Computed properties of AgV2Ga4 (I4/mmm)

This crystal was modelled from MgV2Ga4 (I4/mmm; itself a constructed crystal) by replacing Mg by Ag.

Method
r2SCAN: meta-GGA DFT (our DFT code), gave the structure
HSE06: hybrid DFT (our DFT code), relaxed for itself
PBEsol: plane-wave DFT (our DFT code), relaxed for itself
PBEsol+SOC: all-electron DFT (FLEUR), at the r2SCAN geometry

Computing times, on virtual CPUs of a shared AMD EPYC server
Method | k-points | One run
r2SCAN (our DFT code) | 8×8×8 | 24 s on 1 CPU
PBEsol (our DFT code) | 8×8×8 | 24 s on 1 CPU
PBEsol+SOC (FLEUR) | 8×8×8 | not given
r2SCAN+rVV10 (our DFT code) | 8×8×8 | 29 s on 1 CPU
HSE06 (our DFT code) | 7×7×7 | 46 s on 6 CPUs
One run is the wall time to compute the 7-atom cell from scratch, at fixed geometry with those k-points, plus any analysis of its bands, orbitals and charges, which differs between methods.

A machine-learned potential finds that this structure, once disturbed, distorts and gains at least 22 meV per atom. HSE06 tends to make a metal's bands too wide and its moments too large, so a GGA is often nearer to measurement. The density of states is a broadened average over interpolated bands, and can be 20% or more from the value at the Fermi level itself.

Properties
Method | Formation energy (eV/atom) | Volume per atom (Å³) | Density of states at E_F (states/eV per atom) | Highest phonon at Γ (cm⁻¹)
r2SCAN | −0.077 | 15.56 | 0.49 | n/a
HSE06 | −0.131 | 15.62 | 0.37 | n/a
PBEsol | −0.080 | 15.25 | 0.61 | 287
PBEsol+SOC | n/a | n/a | 0.62 | n/a

It has no band gap in r2SCAN, and the states at the Fermi level are mainly V d. It has none in HSE06 either.

Stability
At 0 K, PBEsol finds it unstable against strain.

Structure
data_AgV2Ga4
_symmetry_space_group_name_H-M 'I4/mmm'
_symmetry_Int_Tables_number 139
_cell_length_a 6.453
_cell_length_b 6.453
_cell_length_c 5.23
_cell_angle_alpha 90
_cell_angle_beta 90
_cell_angle_gamma 90
loop_
_atom_site_label
_atom_site_fract_x
_atom_site_fract_y
_atom_site_fract_z
Ag1 0 0 0
V1 0 0.5 0.25
Ga1 0.2871 0.2871 0